Relaxed surfaces of BaNb3O6 (P63/mcm)

Miller indices refer to the conventional cell with roughly a = 5.1 Å, c = 13.3 Å. A slab's termination, or an adsorbate's site, needn't be the most stable one. Unless it was free, the lattice is the bulk crystal's, which may come from another functional.

A (10-10) slab (6 Ba, 18 Nb and 36 O atoms), relaxed in r2SCAN:
60
Lattice="5.1105 0 0 0 13.3014 0 0 0 27.6725" pbc="T T F"
O 1.766 2.03 8.086
Nb 3.142 3.325 8.086
O 1.766 4.621 8.086
O 3.344 8.68 8.086
Nb 1.968 9.976 8.086
O 3.344 11.272 8.086
O 4.224 2.091 9.334
O 4.224 4.56 9.334
O 0.887 8.742 9.334
O 0.887 11.21 9.334
Nb 0.792 3.325 9.474
Nb 4.318 9.976 9.474
Ba 2.555 0 9.626
Ba 2.555 6.651 9.626
O 1.635 2.075 10.904
O 1.635 4.576 10.904
O 3.476 8.726 10.904
O 3.476 11.226 10.904
Nb 3.366 3.325 10.951
Nb 1.744 9.976 10.951
O 4.185 2.051 12.358
Nb 0.784 3.325 12.377
O 4.185 4.6 12.358
O 0.925 8.702 12.358
Nb 4.326 9.976 12.377
O 0.925 11.25 12.358
Ba 0 0 13.836
O 1.635 2.059 13.836
Nb 3.327 3.325 13.836
O 1.635 4.592 13.836
Ba 0 6.651 13.836
O 3.476 8.71 13.836
Nb 1.784 9.976 13.836
O 3.476 11.242 13.836
O 4.185 2.051 15.315
Nb 0.784 3.325 15.295
O 4.185 4.6 15.315
O 0.925 8.702 15.315
Nb 4.326 9.976 15.295
O 0.925 11.25 15.315
Nb 3.366 3.325 16.721
Nb 1.744 9.976 16.721
O 1.635 2.075 16.769
O 1.635 4.576 16.769
O 3.476 8.726 16.769
O 3.476 11.226 16.769
Ba 2.555 0 18.046
Ba 2.555 6.651 18.046
Nb 0.792 3.325 18.199
Nb 4.318 9.976 18.199
O 4.224 2.091 18.338
O 4.224 4.56 18.338
O 0.887 8.742 18.338
O 0.887 11.21 18.338
O 1.766 2.03 19.586
Nb 3.142 3.325 19.587
O 1.766 4.621 19.586
O 3.344 8.68 19.586
Nb 1.968 9.976 19.587
O 3.344 11.272 19.586

A (11-20) slab (8 Ba, 24 Nb and 48 O atoms), relaxed in r2SCAN:
80
Lattice="8.8517 0 0 0 13.3014 0 0 0 26.9539" pbc="T T F"
Nb 0 3.325 8.111
Nb 2.972 3.325 8.132
Nb 5.879 3.325 8.132
O 1.454 2.06 8.775
O 4.426 2.082 8.782
O 7.398 2.06 8.775
O 1.454 4.591 8.775
O 4.426 4.569 8.782
O 7.398 4.591 8.775
Ba 0 6.739 9.919
Ba 0 13.213 9.919
O 1.457 8.722 10.548
O 7.394 8.722 10.548
O 1.457 11.23 10.548
O 7.394 11.23 10.548
Nb 1.5 3.325 10.571
Nb 4.426 3.325 10.578
Nb 7.351 3.325 10.571
O 4.426 8.763 10.677
O 4.426 11.189 10.677
Nb 2.878 9.976 11.211
Nb 5.973 9.976 11.211
Nb 0 9.976 11.322
O 0 2.077 11.379
O 2.945 2.076 11.405
O 5.907 2.076 11.405
O 0 4.574 11.379
O 2.945 4.575 11.405
O 5.907 4.575 11.405
Ba 4.426 6.674 12.159
Ba 4.426 13.278 12.159
Nb 0 3.325 13.044
O 0 8.723 13.006
O 2.994 8.762 12.989
O 5.858 8.762 12.989
O 0 11.229 13.006
O 2.994 11.19 12.989
O 5.858 11.19 12.989
Nb 2.935 3.325 13.125
Nb 5.917 3.325 13.125
Nb 1.491 9.976 13.829
Nb 7.361 9.976 13.829
O 4.426 2.073 13.948
O 4.426 4.578 13.948
Nb 4.426 9.976 13.91
O 1.432 2.112 13.964
O 7.42 2.112 13.964
O 1.432 4.539 13.964
O 7.42 4.539 13.964
Ba 0 0.023 14.794
Ba 0 6.628 14.794
O 1.481 8.726 15.549
O 7.371 8.726 15.549
O 1.481 11.226 15.549
O 7.371 11.226 15.549
Nb 4.426 3.325 15.632
O 4.426 8.728 15.575
O 4.426 11.224 15.575
Nb 1.547 3.325 15.743
Nb 7.304 3.325 15.743
O 0 2.112 16.277
O 0 4.538 16.277
O 2.968 2.072 16.406
O 5.883 2.072 16.406
O 2.968 4.579 16.406
O 5.883 4.579 16.406
Nb 0 9.976 16.376
Nb 2.925 9.976 16.382
Nb 5.926 9.976 16.382
Ba 4.426 0.088 17.035
Ba 4.426 6.563 17.035
O 0 8.733 18.172
O 2.972 8.711 18.178
O 5.88 8.711 18.178
O 0 11.219 18.172
O 2.972 11.241 18.178
O 5.88 11.241 18.178
Nb 1.453 9.976 18.822
Nb 4.426 9.976 18.843
Nb 7.398 9.976 18.822

A (11-22) slab (10 Ba, 30 Nb and 60 O atoms), relaxed in r2SCAN:
100
Lattice="8.8517 0 0 0 14.2494 0 0 0 27.0451" pbc="T T F"
O 0 6.862 8.148
O 2.914 6.868 8.1
O 5.937 6.868 8.1
Nb 1.494 0.783 8.39
Nb 4.426 0.826 8.374
Nb 7.358 0.783 8.39
O 2.981 13.645 8.63
O 5.871 13.645 8.63
O 0 13.685 8.617
Ba 0 4.533 8.827
O 0 9.141 8.972
O 2.984 9.188 8.954
O 5.867 9.188 8.954
Ba 4.426 11.266 8.966
Nb 4.426 7.692 9.136
Nb 1.551 7.808 9.089
Nb 7.301 7.808 9.089
O 0 1.813 9.368
O 2.946 1.819 9.415
O 5.906 1.819 9.415
O 1.416 6.018 10.324
O 4.426 5.973 10.348
O 7.435 6.018 10.324
Nb 0 0.029 10.713
Nb 2.94 0.022 10.73
Nb 5.912 0.022 10.73
Ba 4.426 3.486 11.146
Ba 0 10.554 11.086
O 1.478 12.822 11.066
O 4.426 12.822 11.065
O 7.374 12.822 11.066
O 1.425 8.29 11.168
O 4.426 8.293 11.203
O 7.427 8.29 11.168
Nb 0 6.829 11.649
Nb 2.943 6.844 11.568
Nb 5.909 6.844 11.568
O 1.471 0.929 11.922
O 4.426 0.921 11.909
O 7.381 0.929 11.922
O 0 5.059 12.722
O 2.958 5.058 12.694
O 5.894 5.058 12.694
Nb 1.493 13.399 13.096
Nb 4.426 13.402 13.1
Nb 7.358 13.399 13.096
O 0 11.934 13.428
Ba 0 2.542 13.523
Ba 4.426 9.667 13.523
O 2.961 11.92 13.457
O 5.891 11.92 13.457
O 0 7.4 13.617
O 2.961 7.415 13.589
O 5.891 7.415 13.589
Nb 1.493 5.935 13.949
Nb 4.426 5.933 13.945
Nb 7.358 5.935 13.949
O 0 0.026 14.323
O 2.958 0.027 14.351
O 5.894 0.027 14.351
O 1.471 4.156 15.123
O 4.426 4.164 15.136
O 7.381 4.156 15.123
Nb 0 12.505 15.396
Nb 2.943 12.49 15.478
Nb 5.909 12.49 15.478
O 4.426 11.041 15.842
Ba 4.426 1.599 15.899
O 1.425 11.044 15.877
O 7.427 11.044 15.877
O 1.478 6.512 15.979
O 4.426 6.512 15.98
O 7.374 6.512 15.979
Ba 0 8.78 15.959
Nb 0 5.056 16.333
Nb 2.94 5.063 16.315
Nb 5.912 5.063 16.315
O 1.416 13.317 16.721
O 7.435 13.317 16.721
O 4.426 13.361 16.697
O 2.946 3.266 17.63
O 5.906 3.266 17.63
O 0 3.272 17.677
Nb 4.426 11.642 17.909
Nb 1.551 11.526 17.956
Nb 7.301 11.526 17.956
Ba 4.426 8.068 18.079
O 2.984 10.147 18.091
O 5.867 10.147 18.091
O 0 10.194 18.073
Ba 0 0.552 18.218
O 0 5.65 18.428
O 2.981 5.69 18.415
O 5.871 5.69 18.415
Nb 1.494 4.302 18.655
Nb 4.426 4.259 18.671
Nb 7.358 4.302 18.655
O 0 12.472 18.897
O 2.914 12.467 18.945
O 5.937 12.467 18.945

A (10-14) slab (8 Ba, 24 Nb and 48 O atoms), relaxed in r2SCAN:
80
Lattice="5.1105 0 0 0 22.1436 0 0 0 25.7611" pbc="T T F"
O 2.28 2.318 7.497
O 2.831 13.39 7.497
O 1.408 5.306 7.988
O 3.702 16.378 7.988
Nb 1.058 3.583 8.44
Nb 4.052 14.655 8.44
O 4.388 0.071 8.708
O 0.723 11.142 8.708
Nb 3.599 1.924 8.867
Nb 1.512 12.996 8.867
Ba 2.512 7.409 9.036
Ba 2.598 18.481 9.036
O 4.392 3.822 9.129
O 0.718 14.894 9.129
O 3.329 9.88 9.564
O 1.781 20.952 9.564
Nb 0.931 0.693 9.751
Nb 4.18 11.765 9.751
O 1.874 2.904 10
O 3.237 13.976 10
O 0.781 8.687 10.47
O 4.33 19.759 10.47
Nb 1.609 10.645 10.569
Nb 3.501 21.716 10.569
O 4.376 1.512 10.76
O 0.734 12.584 10.76
O 3.32 7.531 11.419
O 1.791 18.603 11.419
Nb 4.181 9.47 11.496
Nb 0.929 20.542 11.496
O 1.785 0.354 11.578
O 3.325 11.426 11.578
Ba 4.91 3.939 11.791
Ba 0.201 15.011 11.791
O 0.757 6.381 12.365
Nb 1.609 8.319 12.42
O 4.353 17.453 12.365
Nb 3.501 19.391 12.42
O 0.766 10.264 12.463
O 4.344 21.336 12.463
O 3.322 5.259 13.298
Nb 4.165 7.204 13.341
O 1.789 16.331 13.298
Nb 0.946 18.276 13.341
O 3.313 9.142 13.396
O 1.798 20.214 13.396
Ba 2.756 0.513 13.97
Ba 2.354 11.584 13.97
O 0.77 4.097 14.183
O 4.341 15.169 14.183
Nb 1.626 6.053 14.265
O 0.764 7.992 14.343
Nb 3.485 17.125 14.265
O 4.346 19.064 14.343
O 3.29 2.94 15.001
O 1.821 14.012 15.001
Nb 4.165 4.879 15.192
Nb 0.946 15.951 15.192
O 3.336 6.837 15.291
O 1.775 17.908 15.291
O 0.681 1.548 15.761
O 4.429 12.619 15.761
Nb 1.624 3.759 16.01
Nb 3.486 14.83 16.01
O 0.774 5.643 16.197
O 4.336 16.715 16.197
O 3.273 0.63 16.632
O 1.837 11.701 16.632
Ba 5.068 8.114 16.725
Ba 0.043 19.186 16.725
Nb 4.067 2.527 16.894
Nb 1.043 13.599 16.894
O 3.278 4.381 17.053
O 1.832 15.453 17.053
Nb 1.497 0.869 17.321
Nb 3.613 11.941 17.321
O 3.963 10.217 17.773
O 1.147 21.289 17.773
O 0.275 2.133 18.264
O 4.835 13.205 18.264

A (10-12) slab (6 Ba, 18 Nb and 36 O atoms), relaxed in r2SCAN:
60
Lattice="5.1105 0 0 0 15.9775 0 0 0 26.8537" pbc="T T F"
Nb 1.897 8.299 7.992
O 0.768 6.708 8.191
O 3.445 9.331 8.437
O 3.772 1.102 8.469
O 1.728 14.525 8.703
Nb 4.213 7.517 9.155
Nb 3.186 15.577 9.329
O 3.396 5.704 9.584
O 0.875 8.652 9.724
O 4.253 13.758 9.693
Ba 2.541 3.002 9.78
Ba 4.94 11.188 9.828
O 1.787 0.527 10.316
Nb 1.684 6.731 10.319
Nb 0.841 14.662 10.517
O 0.886 4.871 10.789
O 3.423 7.799 11.001
O 1.65 12.771 10.969
O 4.258 15.714 11.13
Nb 4.291 5.902 11.519
Nb 3.362 13.804 11.71
O 3.435 4.047 12.007
O 0.876 6.956 12.215
O 4.211 11.932 12.171
O 1.655 14.804 12.427
Nb 1.738 5.083 12.737
Nb 0.815 12.968 12.91
O 0.892 3.222 13.253
Ba 0 0.633 13.427
O 3.439 6.133 13.426
Ba 2.555 8.622 13.427
O 1.671 11.11 13.427
O 4.218 14.021 13.6
Nb 4.296 4.275 13.943
Nb 3.372 12.16 14.117
O 3.456 2.439 14.427
O 4.235 10.287 14.639
O 0.899 5.311 14.683
O 1.675 13.197 14.847
Nb 1.749 3.439 15.144
Nb 0.819 11.341 15.334
O 0.853 1.529 15.723
O 3.461 4.472 15.885
O 1.687 9.444 15.853
O 4.224 12.372 16.064
Nb 4.269 2.581 16.337
O 3.324 0.739 16.537
Nb 3.427 10.513 16.534
Ba 0.171 6.055 17.025
O 4.235 8.592 17.13
Ba 2.57 14.241 17.074
O 0.857 3.485 17.161
O 1.714 11.539 17.269
Nb 1.924 1.666 17.524
Nb 0.897 9.726 17.698
O 3.383 2.718 18.151
O 1.339 0.164 18.385
O 1.665 7.912 18.417
O 4.342 10.535 18.662
Nb 3.214 8.944 18.861

A (11-21) slab (10 Ba, 30 Nb and 60 O atoms), relaxed in r2SCAN with the first 33 atoms held:
100
Lattice="8.8517 0 0 4.4258 13.5446 0 0 0 28.1776" pbc="T T F"
O 5.884 10.375 12.098
O 8.852 10.37 12.127
O 11.819 10.375 12.098
Nb 4.426 8.986 12.749
Nb 7.341 8.997 12.69
Nb 10.362 8.997 12.69
Ba 8.852 5.567 12.919
Nb 1.51 2.137 13.148
Nb 4.426 2.148 13.088
Nb 7.341 2.137 13.148
O 2.968 0.759 13.74
O 5.884 0.759 13.74
O 8.852 0.764 13.711
O 7.393 7.455 14.139
O 10.31 7.455 14.139
O 2.968 3.198 14.208
O 5.884 3.198 14.208
O 8.852 3.203 14.179
O 4.426 7.449 14.168
Ba 8.852 12.098 14.173
O 4.426 9.888 14.636
O 7.393 9.893 14.607
O 10.31 9.893 14.607
Nb 2.915 8.515 15.199
Nb 5.936 8.515 15.199
Nb 8.852 8.504 15.259
Ba 4.426 5.085 15.428
Nb 8.852 1.666 15.597
Nb 2.915 1.655 15.657
Nb 5.936 1.655 15.657
O 1.458 0.277 16.249
O 4.426 0.282 16.22
O 7.393 0.277 16.249
Nb 1.488 2.976 8.203
Nb 4.426 3.013 8.18
Nb 7.364 2.976 8.203
Ba 8.852 6.681 8.352
O 2.978 1.644 8.668
O 5.874 1.644 8.668
O 8.852 1.68 8.663
O 2.939 4.168 9.039
O 5.913 4.168 9.039
O 8.852 4.148 9.055
O 7.4 8.387 9.231
O 10.303 8.387 9.231
O 4.426 8.413 9.328
Ba 8.852 12.911 9.405
O 7.399 10.848 9.697
O 10.304 10.848 9.697
O 4.426 10.81 9.809
Nb 5.947 9.515 10.135
Nb 11.756 9.515 10.135
Nb 8.852 9.492 10.233
Ba 4.426 6.111 10.448
Nb 2.93 2.607 10.638
Nb 5.921 2.607 10.638
Nb 8.852 2.6 10.63
O 1.484 1.228 11.232
O 4.426 1.234 11.202
O 7.368 1.228 11.232
O 4.426 3.685 11.644
O 8.852 7.925 11.634
O 2.979 7.968 11.608
O 5.873 7.968 11.608
O 1.475 3.691 11.676
O 7.377 3.691 11.676
Ba 4.426 12.565 11.68
O 1.419 2.658 16.744
O 4.426 2.707 16.684
O 7.433 2.658 16.744
O 2.945 6.971 16.667
O 5.907 6.971 16.667
O 8.852 6.969 16.713
Ba 4.426 11.64 16.705
O 5.912 9.422 17.119
O 11.792 9.422 17.119
O 8.852 9.425 17.153
Nb 4.426 8.053 17.705
Nb 7.357 8.051 17.705
Nb 10.346 8.051 17.705
Ba 8.852 4.512 18.016
Nb 4.426 1.203 18.168
Nb 1.548 1.127 18.258
Nb 7.304 1.127 18.258
O 7.414 13.308 18.589
O 10.29 13.308 18.589
O 4.426 13.368 18.577
O 8.852 2.207 19.011
Ba 8.852 11.29 18.992
O 2.921 2.175 19.085
O 5.931 2.175 19.085
O 4.426 6.527 19.245
O 7.401 6.508 19.302
O 10.303 6.508 19.302
O 4.426 8.974 19.677
O 7.395 8.982 19.726
O 10.309 8.982 19.726
Nb 2.99 7.632 20.117
Nb 5.862 7.632 20.117
Nb 8.852 7.641 20.139

A (11-23) slab (10 Ba, 30 Nb and 60 O atoms), relaxed in r2SCAN with the first 37 atoms held:
100
Lattice="8.8517 0 0 4.4258 15.3522 0 0 0 26.5176" pbc="T T F"
Ba 8.852 0.659 11.532
O 4.426 13.365 11.95
O 7.393 13.35 11.976
O 10.31 13.35 11.976
O 2.968 5.471 12.328
O 5.884 5.471 12.328
Nb 1.51 3.975 12.437
Nb 7.341 3.975 12.437
O 8.852 5.456 12.353
Nb 4.426 3.945 12.489
Ba 4.426 7.697 12.639
Nb 4.426 11.449 12.788
Nb 7.341 11.418 12.841
Nb 10.362 11.418 12.841
O 2.968 9.922 12.95
O 5.884 9.922 12.95
O 8.852 9.937 12.924
O 1.458 2.043 13.302
O 4.426 2.029 13.327
O 7.393 2.043 13.302
Ba 8.852 14.735 13.746
O 5.884 12.074 14.19
O 8.852 12.089 14.164
O 11.819 12.074 14.19
O 1.458 4.195 14.542
O 7.393 4.195 14.542
O 4.426 4.18 14.567
Nb 2.915 2.699 14.651
Nb 5.936 2.699 14.651
Nb 8.852 2.669 14.703
Ba 8.852 6.421 14.853
Nb 8.852 10.173 15.002
O 4.426 8.661 15.138
Nb 5.936 10.142 15.055
Nb 11.767 10.142 15.055
O 7.393 8.647 15.164
O 10.31 8.647 15.164
O 8.852 6.415 6.833
O 2.943 7.866 7.771
O 5.908 7.866 7.771
Nb 4.426 6.43 8.135
Nb 7.362 6.552 8.103
Nb 10.342 6.552 8.103
Ba 4.426 9.995 8.397
Nb 4.426 13.815 8.42
Nb 7.364 13.777 8.432
Nb 10.34 13.777 8.432
O 5.872 12.35 8.456
O 11.832 12.35 8.456
O 8.852 12.396 8.462
O 4.426 4.549 8.831
O 1.46 4.701 8.838
O 7.392 4.701 8.838
Ba 4.426 2.009 9.47
O 5.909 14.641 9.61
O 8.852 14.645 9.585
O 11.794 14.641 9.61
O 4.426 6.77 10.103
O 7.355 6.809 10.123
O 10.348 6.809 10.123
Nb 2.933 5.236 10.241
Nb 5.919 5.236 10.241
Nb 8.852 5.228 10.286
Ba 8.852 8.949 10.627
Nb 5.922 12.662 10.626
Nb 8.852 12.663 10.614
Nb 11.781 12.662 10.626
O 4.426 11.173 10.707
O 7.372 11.154 10.738
O 10.332 11.154 10.738
O 2.963 3.279 11.071
O 5.888 3.279 11.071
O 8.852 3.31 11.091
O 2.954 0.686 15.434
O 5.898 0.686 15.434
O 8.852 0.655 15.465
Ba 4.426 13.375 16.175
O 4.426 10.779 16.388
O 7.422 10.776 16.4
O 10.281 10.776 16.4
Nb 1.513 1.247 16.783
Nb 4.426 1.179 16.815
Nb 7.338 1.247 16.783
O 2.987 2.682 16.939
O 5.864 2.682 16.939
O 8.852 2.564 16.998
Ba 4.426 5.27 16.974
O 2.986 7.368 17.201
O 5.865 7.368 17.201
O 8.852 7.48 17.237
Nb 7.301 8.806 17.34
Nb 10.403 8.806 17.34
Nb 4.426 8.851 17.264
O 5.906 15.019 17.649
O 11.797 15.019 17.649
O 8.852 15.054 17.824
Ba 8.852 12.204 18.023
O 8.852 9.662 18.36
O 2.929 9.493 18.466
O 5.923 9.493 18.466

A (11-23) slab (10 Ba, 30 Nb and 60 O atoms), relaxed in r2SCAN with the first 39 atoms held:
100
Lattice="8.8517 0 0 4.4258 15.3522 0 0 0 26.7202" pbc="T T F"
O 8.852 3.116 11.639
O 2.968 3.101 11.665
O 5.884 3.101 11.665
O 5.884 10.575 12.017
O 8.852 10.56 12.042
O 11.819 10.575 12.017
Nb 7.341 9.079 12.126
Nb 10.362 9.079 12.126
Nb 4.426 9.048 12.178
Ba 4.426 12.8 12.328
Nb 2.915 1.17 12.53
Nb 5.936 1.17 12.53
Nb 8.852 1.2 12.477
O 5.884 15.026 12.639
O 8.852 15.041 12.613
O 11.819 15.026 12.639
O 4.426 7.132 13.016
O 7.393 7.147 12.991
O 10.31 7.147 12.991
Ba 4.426 4.486 13.435
O 1.458 1.826 13.879
O 4.426 1.84 13.853
O 7.393 1.826 13.879
O 7.393 9.299 14.231
O 10.31 9.299 14.231
Nb 2.915 7.803 14.34
Nb 5.936 7.803 14.34
O 4.426 9.284 14.256
Nb 8.852 7.773 14.392
Ba 8.852 11.524 14.542
Nb 5.936 15.246 14.744
Nb 11.767 15.246 14.744
Nb 8.852 15.276 14.691
O 4.426 13.765 14.827
O 7.393 13.75 14.853
O 10.31 13.75 14.853
O 2.968 5.871 15.205
O 5.884 5.871 15.205
O 8.852 5.857 15.23
Nb 2.947 3.461 8.1
Nb 5.904 3.461 8.1
Nb 8.852 3.489 8.09
O 1.439 1.997 8.163
O 7.413 1.997 8.163
O 4.426 2.067 8.161
Ba 4.426 15.113 8.363
O 7.34 9.727 8.729
O 10.363 9.727 8.729
O 4.426 9.69 8.792
Ba 4.426 7.241 9.072
O 4.426 4.356 9.231
O 1.476 4.341 9.27
O 7.375 4.341 9.27
Nb 8.852 10.358 9.935
Nb 5.988 10.466 9.858
Nb 11.715 10.466 9.858
O 4.426 11.912 9.877
O 7.402 11.875 9.958
O 10.302 11.875 9.958
Nb 1.505 2.408 10.318
Nb 4.426 2.39 10.299
Nb 7.347 2.408 10.318
O 2.938 0.886 10.437
O 5.913 0.886 10.437
O 8.852 0.906 10.424
Ba 8.852 13.927 10.353
O 8.852 8.415 10.804
O 3.001 8.462 10.769
O 5.85 8.462 10.769
Ba 8.852 5.803 11.209
Ba 8.852 3.166 15.6
O 3.015 0.492 16.114
O 5.837 0.492 16.114
O 8.852 0.562 16.066
O 8.852 7.985 16.447
Nb 7.348 6.572 16.546
Nb 10.356 6.572 16.546
O 2.961 8.046 16.453
O 5.89 8.046 16.453
Nb 4.426 6.551 16.551
Ba 4.426 10.342 16.692
O 5.86 12.488 16.903
O 8.852 12.541 16.877
O 11.844 12.488 16.903
Nb 7.293 13.852 17.01
Nb 10.41 13.852 17.01
Nb 4.426 13.992 16.963
O 1.498 4.535 17.53
O 7.353 4.535 17.53
Ba 4.426 1.642 17.956
O 5.937 14.628 18.138
O 8.852 14.613 18.126
O 11.767 14.628 18.138
Nb 2.973 5.308 18.687
Nb 5.878 5.308 18.687
Nb 8.852 5.426 18.692
O 4.426 6.704 18.69
O 7.364 6.728 18.725
O 10.339 6.728 18.725
O 4.426 4.129 19.382

A (10-12) slab (6 Ba, 18 Nb and 36 O atoms), relaxed in r2SCAN with the first 20 atoms held:
60
Lattice="5.1105 0 0 0 15.9775 0 0 0 26.3275" pbc="T T F"
Nb 0.811 0.316 11.585
Nb 1.744 8.305 11.585
O 0.842 6.464 12.111
O 1.713 14.452 12.111
O 4.239 1.35 12.272
O 3.427 9.339 12.272
Nb 4.239 7.468 12.842
Nb 3.427 15.457 12.842
Ba 2.555 3.085 13.427
O 3.397 5.627 13.367
Ba 0 11.074 13.427
O 4.269 13.616 13.367
O 1.713 0.542 13.487
O 0.842 8.531 13.487
Nb 1.683 6.69 14.012
Nb 0.872 14.679 14.012
O 0.871 4.819 14.581
O 1.684 12.808 14.581
O 3.397 7.695 14.743
O 4.269 15.684 14.743
Nb 3.208 2.66 8.032
Nb 4.457 10.649 8.032
O 4.326 1.065 8.246
O 3.34 9.054 8.246
O 1.66 3.705 8.462
O 0.895 11.694 8.462
Nb 0.888 1.901 9.2
Nb 1.667 9.889 9.2
O 1.699 0.082 9.647
O 0.856 8.071 9.647
O 4.225 3.028 9.773
O 3.44 11.017 9.773
Ba 0.149 5.521 9.882
Ba 2.406 13.509 9.882
Nb 3.426 1.114 10.375
Nb 4.24 9.103 10.375
O 3.434 7.234 10.859
O 4.231 15.223 10.859
O 1.679 2.203 11.036
O 0.877 10.191 11.036
Nb 4.271 5.854 15.247
Nb 3.394 13.843 15.247
O 3.367 3.939 15.798
O 4.299 11.928 15.798
O 0.867 6.874 15.973
O 1.688 14.862 15.973
Nb 1.689 4.986 16.457
Nb 0.866 12.975 16.457
O 0.729 3.14 16.641
O 1.826 11.129 16.641
Ba 5.091 0.606 17.165
Ba 2.575 8.594 17.165
O 3.374 5.888 17.25
O 4.292 13.877 17.25
Nb 4.434 4.042 17.612
Nb 3.232 12.031 17.612
O 0.779 5.106 18.242
O 1.776 13.095 18.242
O 3.838 2.531 18.439
O 3.828 10.52 18.439

A (10-11) slab (6 Ba, 18 Nb and 36 O atoms), relaxed in r2SCAN with the first 22 atoms held:
60
Lattice="5.1105 0 0 2.5553 14.0184 0 0 0 28.0744" pbc="T T F"
O 5.952 10.184 11.775
Nb 0.811 1.758 12.099
O 3.397 7.351 12.423
O 4.239 2.936 12.492
Nb 1.683 8.545 12.766
O 1.713 0.119 13.091
Ba 2.555 4.913 13.149
O 3.397 9.707 13.208
Nb 3.427 1.281 13.533
O 5.982 6.89 13.807
O 1.713 2.476 13.875
Nb 4.299 8.068 14.199
O 6.824 13.661 14.523
O 5.982 9.247 14.591
Nb 0.872 0.837 14.866
O 3.397 6.43 15.191
Ba 2.555 11.224 15.249
O 4.269 1.999 15.307
Nb 1.683 7.592 15.632
O 4.239 13.201 15.907
O 3.397 8.786 15.975
Nb 3.366 0.361 16.299
Nb 3.202 3.043 8.042
O 1.666 4.183 8.194
O 5.828 8.589 8.293
O 4.326 1.579 8.684
Nb 4.443 9.827 8.712
O 5.821 11.065 9.081
Ba 5.255 6.211 9.159
Nb 0.884 2.63 9.377
O 3.383 8.248 9.542
O 4.213 3.865 9.635
Nb 6.811 9.424 10.013
O 1.7 1.024 10.299
O 3.379 10.628 10.284
Nb 3.421 2.203 10.725
O 5.953 7.779 11.002
O 1.674 3.44 11.065
Ba 5.076 12.619 11.128
Nb 4.224 8.97 11.444
O 4.236 0.551 11.689
O 1.68 1.548 16.7
O 5.93 5.948 16.66
Nb 4.218 7.171 16.955
O 6.837 12.696 17.345
Ba 5.068 3.417 17.393
O 5.931 8.353 17.415
Nb 3.42 13.879 17.673
O 4.282 0.962 18.208
O 3.365 5.507 18.18
Nb 1.68 6.73 18.376
O 4.356 12.196 18.365
O 3.362 7.854 18.912
Nb 5.773 13.375 19.055
O 5.836 5.089 19.322
O 1.737 0.498 19.383
Ba 5.113 10.032 19.381
Nb 4.46 6.318 19.71
O 5.834 7.554 20.094
O 6.357 12.097 20.24

A (20-21) slab (10 Ba, 30 Nb and 60 O atoms), relaxed in r2SCAN with the first 41 atoms held:
100
Lattice="5.1105 0 0 2.5553 26.9684 0 0 0 27.8163" pbc="T T F"
Nb 5.922 15.675 11.725
O 3.397 7.65 11.868
O 4.239 16.9 11.929
Nb 1.683 8.867 12.124
O 4.269 0.842 12.266
O 3.397 10.1 12.276
Ba 2.555 18.955 12.271
Nb 0.872 2.075 12.418
O 5.982 21.011 12.613
O 4.269 3.292 12.673
Nb 4.299 22.235 12.817
O 1.713 14.211 12.96
O 5.982 23.46 13.02
Nb 3.427 15.427 13.215
O 0.842 7.403 13.357
O 1.713 16.66 13.368
Ba 2.555 25.516 13.362
Nb 4.239 8.636 13.51
O 1.684 0.603 13.704
O 5.952 9.852 13.765
Nb 3.366 1.828 13.908
O 1.684 3.052 14.112
O 3.397 20.771 14.051
Nb 6.794 21.988 14.307
O 4.269 13.963 14.449
Ba 5.111 5.108 14.454
O 3.397 23.221 14.459
Nb 5.983 15.196 14.601
O 3.427 7.163 14.796
O 4.269 16.413 14.856
Nb 1.744 8.388 15
O 4.269 0.363 15.143
O 3.427 9.613 15.203
Nb 0.872 1.58 15.398
Ba 5.111 11.668 15.545
O 5.952 20.524 15.54
O 4.269 2.813 15.55
Nb 4.239 21.757 15.693
O 1.684 13.724 15.887
O 5.952 22.973 15.948
Nb 3.366 14.949 16.091
O 1.89 1.392 7.992
Nb 3.257 2.713 8.217
O 1.87 3.992 8.361
O 3.283 8.056 9.068
O 4.313 1.264 9.309
Nb 1.895 9.326 9.301
Ba 5.231 26.276 9.324
Nb 0.868 2.509 9.541
O 3.279 10.607 9.492
O 4.301 3.752 9.669
O 5.914 21.343 9.85
Nb 4.505 22.519 10.017
O 5.811 23.911 10.145
Ba 2.57 5.783 10.196
O 1.82 14.607 10.157
O 0.835 7.894 10.356
Nb 3.204 15.876 10.412
Nb 4.262 9.107 10.645
O 1.815 17.163 10.567
O 1.721 1.036 10.802
O 5.941 10.345 10.758
Nb 3.448 2.297 11.043
O 3.404 21.222 11.136
O 1.714 3.536 11.171
Ba 2.531 12.369 11.312
Nb 6.848 22.453 11.381
O 3.394 23.686 11.439
O 4.262 14.442 11.492
O 0.886 6.92 16.283
O 1.706 16.179 16.329
Nb 4.271 8.167 16.415
Ba 5.092 18.254 16.51
O 5.985 9.405 16.618
O 1.711 0.127 16.65
Nb 3.44 1.377 16.776
O 1.707 2.62 17.017
O 3.387 20.281 17.042
O 4.363 13.463 17.246
Nb 6.821 21.517 17.177
Nb 5.757 14.743 17.406
O 3.392 22.736 17.443
Ba 5.131 24.842 17.622
O 4.373 16.014 17.658
O 3.399 6.763 17.915
Nb 1.738 8.014 17.853
O 3.428 9.16 18.188
O 6.838 26.886 18.169
Nb 0.848 1.154 18.266
O 5.83 20.015 18.327
O 4.275 2.391 18.53
Nb 4.449 21.301 18.508
Ba 2.348 4.465 18.594
O 5.834 22.575 18.75
O 0.765 6.54 19.061
Nb 4.554 7.93 19.261
O 5.97 9.087 19.403
O 4.401 26.642 19.439
Nb 3.223 0.964 19.605
O 1.832 2.247 19.83
